Relaxed crystal structures

Sr2Cr3As2O2 (I4/mmm), relaxed in r2SCAN:
{"group": "I4/mmm", "cell": {"a": 4.043, "c": 18.727}, "sites": [["Sr", "4e", 0, 0, 0.4118], ["Cr", "2a", 0, 0, 0], ["Cr", "4d", 0, 0.5, 0.25], ["As", "4e", 0, 0, 0.1678], ["O", "4c", 0, 0.5, 0]]}

Sr2ScCrAsO3 (P4/nmm), relaxed in r2SCAN:
{"group": "P4/nmm", "origin": 2, "cell": {"a": 4.063, "c": 16.152}, "sites": [["Sr", "2c", 0.25, 0.25, 0.1967], ["Sr", "2c", 0.25, 0.25, 0.4162], ["Sc", "2c", 0.25, 0.25, 0.6873], ["Cr", "2a", 0.75, 0.25, 0], ["As", "2c", 0.25, 0.25, 0.9049], ["O", "2c", 0.25, 0.25, 0.565], ["O", "4f", 0.75, 0.25, 0.2927]]}

Sr2AlCrAsO3 (P4/nmm), relaxed in r2SCAN:
{"group": "P4/nmm", "origin": 2, "cell": {"a": 3.806, "c": 16.571}, "sites": [["Sr", "2c", 0.25, 0.25, 0.2026], ["Sr", "2c", 0.25, 0.25, 0.419], ["Al", "2c", 0.25, 0.25, 0.6775], ["Cr", "2a", 0.75, 0.25, 0], ["As", "2c", 0.25, 0.25, 0.902], ["O", "2c", 0.25, 0.25, 0.5691], ["O", "4f", 0.75, 0.25, 0.3022]]}
